Relaxed structures from a DFT study of these cases:
- a bilayer of α-In2Se3 (fourfold side up) on α-In2Se3 (fourfold side down) in AbBcA BaCcB stacking; at +1% biaxial strain, sites lettered from the bottom, anions in capitals
- a bilayer of α-In2Se3 (fourfold side up) on α-In2Se3 (fourfold side down) midway between AbBcA BaCcB and AbBcA CbAaC stacking; at +1% biaxial strain, sites lettered from the bottom, anions in capitals
- a bilayer of α-In2Se3 (fourfold side up) on α-In2Se3 (fourfold side down) in AbBcA AcBbA stacking; at +1% biaxial strain, sites lettered from the bottom, anions in capitals
- a bilayer of α-In2Se3 (fourfold side up) on α-In2Se3 (fourfold side down) sliding from AbBcA BaCcB to AbBcA CbAaC stacking; at +1% biaxial strain, sites lettered from the bottom, anions in capitals
- a bilayer of α-In2Se3 (fourfold side up) on α-In2Se3 (fourfold side down) with its upper layer shifted 1/6 of the cell's long diagonal from AbBcA AcBbA stacking; at +1% biaxial strain, sites lettered from the bottom, anions in capitals
- a bilayer of α-In2Se3 (fourfold side up) on α-In2Se3 (fourfold side down) with its upper layer shifted 5/12 of the cell's long diagonal from AbBcA AcBbA stacking; at +1% biaxial strain, sites lettered from the bottom, anions in capitals

They can include metastable forms, forms that only their symmetry keeps from distorting, and reference structures, such as a clean host or a free molecule. Many lattices were held, and may come from another functional.

A free-standing sheet (4 In and 6 Se atoms), relaxed in r2SCAN+rVV10:
10
Lattice="3.523 -2.034 0 3.523 2.034 0 0 0 31" pbc="T T F"
Se 0 0 6.846
In 2.349 0 8.068
Se 2.349 0 10.579
In 4.697 0 12.253
Se 0 0 13.55
Se 0 0 17.45
In 4.697 0 18.747
Se 2.349 0 20.421
In 2.349 0 22.932
Se 0 0 24.154

A free-standing sheet (4 In and 6 Se atoms), relaxed in r2SCAN+rVV10 with the layers' lateral shift held:
10
Lattice="3.523 -2.034 0 3.523 2.034 0 0 0 31" pbc="T T F"
Se 0.153 0 7.102
In 2.508 0 8.324
Se 2.305 0 10.828
In 4.57 0 12.508
Se 6.904 0 13.805
Se 1.308 0 17.197
In 6.001 0 18.493
Se 3.58 0 20.172
In 3.359 0 22.674
Se 1.018 0 23.897

A free-standing sheet (4 In and 6 Se atoms), relaxed in r2SCAN+rVV10:
10
Lattice="3.523 -2.034 0 3.523 2.034 0 0 0 31" pbc="T T F"
Se 0 0 7.276
In 2.349 0 8.497
Se 2.349 0 11.009
In 4.697 0 12.682
Se 0 0 13.977
Se 2.349 0 17.022
In 0 0 18.319
Se 4.697 0 19.991
In 4.697 0 22.503
Se 2.349 0 23.725

A free-standing sheet (4 In and 6 Se atoms), relaxed in r2SCAN+rVV10 with the layers' lateral shift held:
10
Lattice="3.523 -2.034 0 3.523 2.034 0 0 0 31" pbc="T T F"
Se 6.97 0 7.245
In 2.269 0 8.466
Se 2.375 0 10.976
In 4.759 0 12.65
Se 0.068 0 13.946
Se 2.896 0 17.054
In 0.548 0 18.35
Se 5.269 0 20.023
In 5.333 0 22.534
Se 2.982 0 23.756

A free-standing sheet (4 In and 6 Se atoms), relaxed in r2SCAN+rVV10 with the layers' lateral shift held:
10
Lattice="3.523 -2.034 0 3.523 2.034 0 0 0 31" pbc="T T F"
Se 7.035 0 7.2
In 2.337 0 8.422
Se 2.351 0 10.933
In 4.705 0 12.606
Se 0.013 0 13.903
Se 3.535 0 17.097
In 1.182 0 18.394
Se 5.874 0 20.067
In 5.86 0 22.578
Se 3.512 0 23.8

A free-standing sheet (2 In and 3 Se atoms), relaxed in r2SCAN+rVV10:
5
Lattice="3.4983 -2.034 0 3.4983 2.034 0 0 0 21" pbc="T T F"
Se 0.008 0 7.14
In 2.347 0 8.369
Se 2.325 0 10.879
In 4.654 0 12.559
Se 6.992 0 13.86

A free-standing sheet (2 In and 3 Se atoms), relaxed in r2SCAN+rVV10:
5
Lattice="3.5476 -2.034 0 3.5476 2.034 0 0 0 21" pbc="T T F"
Se 7.089 0 7.157
In 2.352 0 8.371
Se 2.371 0 10.883
In 4.74 0 12.553
Se 0.005 0 13.843

A free-standing sheet (4 In and 6 Se atoms), relaxed in rev-vdW-DF2:
10
Lattice="3.5483 -2.0486 0 3.5483 2.0486 0 0 0 31" pbc="T T F"
Se 0 0 6.822
In 2.366 0 8.067
Se 2.366 0 10.608
In 4.731 0 12.278
Se 0 0 13.601
Se 0 0 17.399
In 4.731 0 18.722
Se 2.366 0 20.392
In 2.366 0 22.933
Se 0 0 24.178

A free-standing sheet (4 In and 6 Se atoms), relaxed in rev-vdW-DF2 with the layers' lateral shift held:
10
Lattice="3.5483 -2.0486 0 3.5483 2.0486 0 0 0 31" pbc="T T F"
Se 0.206 0 7.136
In 2.579 0 8.381
Se 2.308 0 10.908
In 4.562 0 12.589
Se 6.904 0 13.913
Se 1.374 0 17.091
In 6.1 0 18.414
Se 3.636 0 20.093
In 3.311 0 22.615
Se 0.955 0 23.861

A free-standing sheet (4 In and 6 Se atoms), relaxed in rev-vdW-DF2:
10
Lattice="3.5483 -2.0486 0 3.5483 2.0486 0 0 0 31" pbc="T T F"
Se 0 0 7.277
In 2.366 0 8.521
Se 2.366 0 11.063
In 4.731 0 12.731
Se 0 0 14.053
Se 2.366 0 16.945
In 0 0 18.27
Se 4.731 0 19.936
In 4.731 0 22.479
Se 2.366 0 23.724

A free-standing sheet (4 In and 6 Se atoms), relaxed in rev-vdW-DF2 with the layers' lateral shift held:
10
Lattice="3.5483 -2.0486 0 3.5483 2.0486 0 0 0 31" pbc="T T F"
Se 7.006 0 7.237
In 2.271 0 8.481
Se 2.397 0 11.021
In 4.804 0 12.691
Se 0.08 0 14.014
Se 2.915 0 16.985
In 0.552 0 18.309
Se 5.308 0 19.977
In 5.371 0 22.52
Se 3.004 0 23.764

A free-standing sheet (4 In and 6 Se atoms), relaxed in rev-vdW-DF2 with the layers' lateral shift held:
10
Lattice="3.5483 -2.0486 0 3.5483 2.0486 0 0 0 31" pbc="T T F"
Se 7.075 0 7.206
In 2.344 0 8.451
Se 2.372 0 10.993
In 4.746 0 12.66
Se 0.021 0 13.984
Se 3.569 0 17.016
In 1.198 0 18.34
Se 5.921 0 20.007
In 5.892 0 22.549
Se 3.527 0 23.794

A free-standing sheet (2 In and 3 Se atoms), relaxed in rev-vdW-DF2:
5
Lattice="3.5234 -2.0486 0 3.5234 2.0486 0 0 0 21" pbc="T T F"
Se 0.006 0 7.104
In 2.362 0 8.356
Se 2.342 0 10.896
In 4.689 0 12.571
Se 7.044 0 13.896

A free-standing sheet (2 In and 3 Se atoms), relaxed in rev-vdW-DF2:
5
Lattice="3.5731 -2.0486 0 3.5731 2.0486 0 0 0 21" pbc="T T F"
Se 7.139 0 7.121
In 2.367 0 8.358
Se 2.39 0 10.899
In 4.774 0 12.565
Se 0.005 0 13.879

A free-standing sheet (4 In and 6 Se atoms), relaxed in optB86b-vdW:
10
Lattice="3.5401 -2.0439 0 3.5401 2.0439 0 0 0 31" pbc="T T F"
Se 0 0 6.823
In 2.36 0 8.071
Se 2.36 0 10.61
In 4.72 0 12.28
Se 0 0 13.604
Se 0 0 17.396
In 4.72 0 18.72
Se 2.36 0 20.39
In 2.36 0 22.929
Se 0 0 24.177

A free-standing sheet (4 In and 6 Se atoms), relaxed in optB86b-vdW with the layers' lateral shift held:
10
Lattice="3.5401 -2.0439 0 3.5401 2.0439 0 0 0 31" pbc="T T F"
Se 0.208 0 7.135
In 2.577 0 8.384
Se 2.299 0 10.908
In 4.55 0 12.589
Se 6.887 0 13.914
Se 1.387 0 17.09
In 6.105 0 18.414
Se 3.642 0 20.096
In 3.277 0 22.611
Se 0.929 0 23.86

A free-standing sheet (4 In and 6 Se atoms), relaxed in optB86b-vdW:
10
Lattice="3.5401 -2.0439 0 3.5401 2.0439 0 0 0 31" pbc="T T F"
Se 0 0 7.271
In 2.36 0 8.519
Se 2.36 0 11.058
In 4.72 0 12.727
Se 0 0 14.05
Se 2.36 0 16.948
In 0 0 18.275
Se 4.72 0 19.942
In 4.72 0 22.482
Se 2.36 0 23.73

A free-standing sheet (4 In and 6 Se atoms), relaxed in optB86b-vdW with the layers' lateral shift held:
10
Lattice="3.5401 -2.0439 0 3.5401 2.0439 0 0 0 31" pbc="T T F"
Se 6.984 0 7.235
In 2.259 0 8.483
Se 2.395 0 11.019
In 4.798 0 12.69
Se 0.084 0 14.014
Se 2.906 0 16.985
In 0.548 0 18.311
Se 5.293 0 19.979
In 5.363 0 22.518
Se 3.001 0 23.766

A free-standing sheet (4 In and 6 Se atoms), relaxed in optB86b-vdW with the layers' lateral shift held:
10
Lattice="3.5401 -2.0439 0 3.5401 2.0439 0 0 0 31" pbc="T T F"
Se 7.061 0 7.199
In 2.34 0 8.447
Se 2.366 0 10.987
In 4.733 0 12.655
Se 0.019 0 13.98
Se 3.559 0 17.02
In 1.193 0 18.345
Se 5.906 0 20.013
In 5.88 0 22.553
Se 3.521 0 23.801

A free-standing sheet (2 In and 3 Se atoms), relaxed in optB86b-vdW:
5
Lattice="3.5153 -2.0439 0 3.5153 2.0439 0 0 0 21" pbc="T T F"
Se 0.006 0 7.102
In 2.357 0 8.358
Se 2.336 0 10.895
In 4.678 0 12.57
Se 7.027 0 13.898

A free-standing sheet (2 In and 3 Se atoms), relaxed in optB86b-vdW:
5
Lattice="3.5648 -2.0439 0 3.5648 2.0439 0 0 0 21" pbc="T T F"
Se 7.123 0 7.12
In 2.362 0 8.36
Se 2.384 0 10.899
In 4.763 0 12.565
Se 0.004 0 13.88

A free-standing sheet (2 In and 3 Se atoms), relaxed in LDA:
5
Lattice="3.4826 -2.0107 0 3.4826 2.0107 0 0 0 21" pbc="T T F"
Se 0 0 7.175
In 2.322 0 8.397
Se 2.322 0 10.897
In 4.644 0 12.529
Se 0 0 13.825

A free-standing sheet (4 In and 6 Se atoms), relaxed in LDA:
10
Lattice="3.4826 -2.0107 0 3.4826 2.0107 0 0 0 31" pbc="T T F"
Se 0 0 6.982
In 2.322 0 8.204
Se 2.322 0 10.705
In 4.644 0 12.337
Se 0 0 13.638
Se 0 0 17.362
In 4.644 0 18.663
Se 2.322 0 20.295
In 2.322 0 22.796
Se 0 0 24.018

A free-standing sheet (4 In and 6 Se atoms), relaxed in LDA with the layers' lateral shift held:
10
Lattice="3.4826 -2.0107 0 3.4826 2.0107 0 0 0 31" pbc="T T F"
Se 0.153 0 7.257
In 2.48 0 8.48
Se 2.276 0 10.974
In 4.52 0 12.611
Se 6.823 0 13.915
Se 1.28 0 17.086
In 5.915 0 18.39
Se 3.532 0 20.024
In 3.341 0 22.52
Se 1.024 0 23.742

A free-standing sheet (4 In and 6 Se atoms), relaxed in LDA:
10
Lattice="3.4826 -2.0107 0 3.4826 2.0107 0 0 0 31" pbc="T T F"
Se 0 0 7.463
In 2.322 0 8.685
Se 2.322 0 11.187
In 4.644 0 12.817
Se 0 0 14.121
Se 2.322 0 16.878
In 0 0 18.185
Se 4.644 0 19.812
In 4.644 0 22.315
Se 2.322 0 23.538

A free-standing sheet (4 In and 6 Se atoms), relaxed in LDA with the layers' lateral shift held:
10
Lattice="3.4826 -2.0107 0 3.4826 2.0107 0 0 0 31" pbc="T T F"
Se 6.881 0 7.425
In 2.234 0 8.648
Se 2.351 0 11.147
In 4.71 0 12.779
Se 0.076 0 14.084
Se 2.869 0 16.916
In 0.549 0 18.222
Se 5.212 0 19.851
In 5.263 0 22.353
Se 2.94 0 23.576

A free-standing sheet (4 In and 6 Se atoms), relaxed in LDA with the layers' lateral shift held:
10
Lattice="3.4826 -2.0107 0 3.4826 2.0107 0 0 0 31" pbc="T T F"
Se 6.936 0 7.387
In 2.291 0 8.61
Se 2.333 0 11.111
In 4.666 0 12.741
Se 0.028 0 14.046
Se 3.511 0 16.954
In 1.183 0 18.259
Se 5.815 0 19.889
In 5.773 0 22.39
Se 3.453 0 23.613

A free-standing sheet (2 In and 3 Se atoms), relaxed in LDA:
5
Lattice="3.4583 -2.0107 0 3.4583 2.0107 0 0 0 21" pbc="T T F"
Se 0.011 0 7.166
In 2.324 0 8.396
Se 2.295 0 10.895
In 4.599 0 12.532
Se 6.91 0 13.835

A free-standing sheet (2 In and 3 Se atoms), relaxed in LDA:
5
Lattice="3.507 -2.0107 0 3.507 2.0107 0 0 0 21" pbc="T T F"
Se 7.008 0 7.184
In 2.325 0 8.398
Se 2.345 0 10.899
In 4.684 0 12.526
Se 0.003 0 13.816

A free-standing sheet (4 In and 6 Se atoms), relaxed in r2SCAN+rVV10 with the layers' lateral shift held:
10
Lattice="3.523 -2.034 0 3.523 2.034 0 0 0 31" pbc="T T F"
Se 3.515 1.923 7.161
In 2.341 -0.116 8.382
Se 2.348 0.035 10.889
In 4.703 0.093 12.566
Se 3.533 -1.936 13.862
Se 3.533 0.41 17.138
In 1.18 0.415 18.434
Se 5.871 0.473 20.111
In 5.864 0.625 22.618
Se 3.515 0.619 23.839
